Relaxed structures: I4/mmm Ba2ZrO4(001) on Fm-3m SrS(100)

1 cell of Ba2ZrO4(001) on 1 of SrS(100), with [100] along [011]; the film is strained by +1.9% and +1.9% in the plane and −1.0% along its normal. The learned potential PET-MAD placed the film on the substrate, for up to three pairs of terminations. DFT then relaxed up to 6 Å on each side of the interface, with the rest of the substrate held and the rest of the film rigid, and the same atoms of each slab alone.

The interface (6 Ba, 12 O, 6 S, 6 Sr and 3 Zr atoms), relaxed in r2SCAN+rVV10:
33
Lattice="4.2603 0 0 0 4.2603 0 0 0 50.4" pbc="T T F"
S 0.004 0.003 7.604
Sr 2.134 2.133 7.65
Sr 0.005 0.004 10.592
S 2.133 2.134 10.607
S 0 0 13.614
Sr 2.13 2.13 13.614
Sr 0 0 16.626
S 2.13 2.13 16.626
Sr 2.132 2.129 19.614
S 0.002 0 19.655
S 2.134 2.13 22.578
Sr 0.004 4.259 22.73
O 0.005 4.258 25.341
Ba 2.14 2.131 25.582
Zr 0.009 0.001 27.44
O 0.009 2.129 27.46
O 2.138 4.259 27.459
Ba 2.142 2.131 29.404
O 0.006 4.258 29.547
O 2.142 2.13 31.988
Ba 0.012 4.259 32.14
O 0.012 2.125 34.092
Zr 2.142 2.129 34.091
O 2.141 4.26 34.09
Ba 0.012 4.259 36.042
O 2.142 2.13 36.194
O 0.003 0.008 38.614
Ba 2.141 2.13 38.773
O 0.009 2.132 40.746
O 2.138 4.258 40.746
Zr 0.012 0.003 40.752
Ba 2.15 2.132 42.651
O 4.253 0.003 42.796

The strained slab of I4/mmm Ba2ZrO4(001) alone (6 Ba, 12 O and 3 Zr atoms), relaxed in r2SCAN+rVV10:
21
Lattice="4.2603 0 0 0 4.2603 0 0 0 30.72" pbc="T T F"
O 4.119 4.259 6.658
Ba 2.286 2.131 6.788
Zr 0.044 0 8.7
O 2.13 0.002 8.709
O 0.02 2.131 8.697
Ba 2.176 2.13 10.673
O 4.205 0 10.82
O 2.146 2.13 13.256
Ba 0.016 4.258 13.408
O 0.016 2.124 15.36
Zr 2.146 2.129 15.359
O 2.145 4.259 15.358
Ba 0.016 4.258 17.31
O 2.146 2.13 17.462
O 0.007 0.007 19.882
Ba 2.145 2.129 20.041
Zr 0.016 0.003 22.02
O 0.013 2.132 22.015
O 2.141 4.257 22.014
Ba 2.154 2.132 23.919
O 4.257 0.003 24.064
